Relaxed surfaces of TiO2 (P21/m)

Miller indices refer to the conventional cell with roughly a = 4.9 Å, b = 3.0 Å, c = 14.6 Å, beta = 92.2°. A slab's termination, or an adsorbate's site, needn't be the most stable one. Unless it was free, the lattice is the bulk crystal's, which may come from another functional.

A (100) slab (36 O and 18 Ti atoms), relaxed in r2SCAN with the first 21 atoms held:
54
Lattice="2.9668 0 0 0 14.4663 0 0 0 29.2194" pbc="T T F"
O 0.742 7.233 12.133
O 0.742 11.949 12.218
O 2.225 0.014 12.55
O 0.742 2.598 12.831
Ti 2.225 10.948 12.871
O 2.225 5.067 13.14
Ti 2.225 1.612 13.505
Ti 0.742 13.535 13.572
O 0.742 10.08 13.937
Ti 0.742 4.199 14.206
O 2.225 12.549 14.246
O 0.742 0.667 14.527
O 2.225 3.198 14.859
O 2.225 7.915 14.945
Ti 0.742 8.99 15.452
O 0.742 5.493 15.551
O 2.225 9.995 16.395
Ti 2.225 6.498 16.493
O 0.742 7.573 17.001
O 0.742 12.289 17.087
O 2.225 0.354 17.419
O 0.742 11.511 7.353
O 2.225 14.113 7.419
O 0.742 2.366 7.949
O 2.225 4.816 8.281
Ti 0.742 13.37 8.253
Ti 2.225 10.81 8.399
Ti 2.225 1.516 8.862
Ti 0.742 4.077 9.027
O 0.742 9.728 9.104
O 2.225 12.317 9.317
O 0.742 0.318 9.486
O 2.225 2.868 9.993
O 2.225 7.56 10.075
O 0.742 5.167 10.674
Ti 0.742 8.555 10.699
O 2.225 9.652 11.528
Ti 2.225 6.064 11.57
O 0.742 2.936 17.724
Ti 2.225 11.261 17.765
O 2.225 5.406 18.019
Ti 2.225 1.917 18.406
Ti 0.742 13.842 18.411
O 0.742 10.475 18.833
Ti 0.742 4.493 19.051
O 2.225 12.903 19.124
O 0.742 0.993 19.4
O 2.225 3.529 19.746
O 2.225 8.289 19.692
O 0.742 5.809 20.423
Ti 0.742 9.615 20.535
Ti 2.225 7.065 20.921
O 2.225 10.363 21.26
O 0.742 7.919 21.791

A (10-1) slab (36 O and 18 Ti atoms), relaxed in r2SCAN:
54
Lattice="2.9668 0 0 0 14.9414 0 0 0 28.4857" pbc="T T F"
O 0.742 11.307 7.407
Ti 2.225 10.205 8.164
O 0.742 4.167 8.334
O 0.742 9.025 8.418
O 2.225 13.71 8.372
O 2.225 6.641 8.586
Ti 0.742 12.653 8.839
Ti 2.225 4.748 9.217
O 2.225 11.36 9.521
O 0.742 1.063 9.649
Ti 0.742 7.284 9.648
Ti 2.225 14.903 10.193
O 0.742 5.667 10.413
O 0.742 13.619 10.506
O 2.225 3.3 10.623
O 2.225 8.15 10.705
Ti 0.742 2.298 11.306
O 2.225 0.997 11.735
O 0.742 10.121 12.064
Ti 2.225 8.964 12.393
O 0.742 2.984 13.049
O 0.742 7.817 13.131
O 2.225 12.445 13.198
O 2.225 5.461 13.348
Ti 0.742 11.214 13.82
Ti 0.742 6.283 14.21
O 2.225 10.065 14.168
Ti 2.225 3.601 14.275
O 0.742 14.759 14.318
Ti 2.225 13.611 14.666
O 0.742 4.422 15.138
O 0.742 12.38 15.287
O 2.225 2.066 15.355
O 2.225 6.899 15.437
Ti 0.742 0.92 16.093
O 2.225 14.704 16.422
O 0.742 8.886 16.751
Ti 2.225 7.585 17.179
O 0.742 1.733 17.781
O 0.742 6.584 17.863
O 2.225 11.206 17.98
O 2.225 4.217 18.073
Ti 0.742 9.922 18.292
Ti 2.225 2.599 18.838
O 2.225 8.82 18.837
O 0.742 13.465 18.965
Ti 0.742 5.136 19.269
Ti 2.225 12.172 19.646
O 0.742 3.243 19.9
O 2.225 0.859 20.068
O 0.742 11.114 20.113
O 2.225 5.717 20.151
Ti 0.742 14.62 20.322
O 2.225 13.517 21.079

A (101) slab (36 O and 18 Ti atoms), relaxed in r2SCAN:
54
Lattice="2.9668 0 0 0 15.5866 0 0 0 27.4469" pbc="T T F"
O 2.225 4.554 6.91
O 0.742 2.162 7.648
Ti 0.742 4.08 7.852
O 2.225 8.214 8.275
O 2.225 15.225 8.365
Ti 2.225 1.747 8.888
O 0.742 5.851 8.99
Ti 0.742 9.233 9.034
O 0.742 12.768 9.103
O 2.225 3.5 9.258
O 2.225 10.451 9.364
Ti 0.742 14.762 9.454
Ti 2.225 6.754 9.705
O 0.742 1.033 9.979
Ti 2.225 12.293 10.236
O 0.742 8.05 10.367
O 2.225 14.117 10.674
O 2.225 6.02 11.436
O 0.742 11.712 11.457
O 0.742 3.623 12.172
Ti 0.742 5.617 12.733
O 2.225 9.707 12.697
O 2.225 1.15 12.947
Ti 0.742 10.839 13.134
Ti 2.225 3.004 13.208
O 0.742 7.327 13.544
O 0.742 14.284 13.689
O 2.225 4.991 13.758
O 2.225 11.948 13.903
Ti 0.742 0.684 14.239
Ti 2.225 8.436 14.313
O 0.742 2.538 14.5
Ti 2.225 13.657 14.714
O 0.742 9.567 14.75
O 2.225 0.065 15.275
O 2.225 7.562 15.99
O 0.742 13.254 16.011
O 0.742 5.158 16.773
O 2.225 11.224 17.08
Ti 0.742 6.982 17.211
O 2.225 2.655 17.468
Ti 0.742 12.521 17.742
Ti 2.225 4.513 17.993
O 0.742 8.823 18.083
O 0.742 0.188 18.189
O 2.225 6.507 18.344
Ti 2.225 10.042 18.413
O 2.225 13.423 18.457
Ti 0.742 1.941 18.559
O 0.742 4.05 19.081
O 0.742 11.06 19.172
Ti 2.225 15.195 19.595
O 2.225 1.526 19.799
O 0.742 14.72 20.537

A (001) slab (12 O and 6 Ti atoms), relaxed in r2SCAN:
18
Lattice="2.9668 0 0 0 4.8803 0 0 0 28.6468" pbc="T T F"
O 0.742 3.833 7.357
Ti 2.225 3.459 8.371
O 0.742 2.309 9.27
O 2.225 4.819 9.576
Ti 0.742 0.974 10.519
O 2.225 1.528 11.56
O 0.742 4.329 12.025
Ti 2.225 0.039 13.053
O 0.742 1.009 14.065
O 2.225 3.871 14.582
Ti 0.742 4.841 15.594
O 2.225 0.551 16.622
O 0.742 3.352 17.086
Ti 2.225 3.906 18.128
O 0.742 0.061 19.07
O 2.225 2.572 19.377
Ti 0.742 1.421 20.275
O 2.225 1.048 21.29
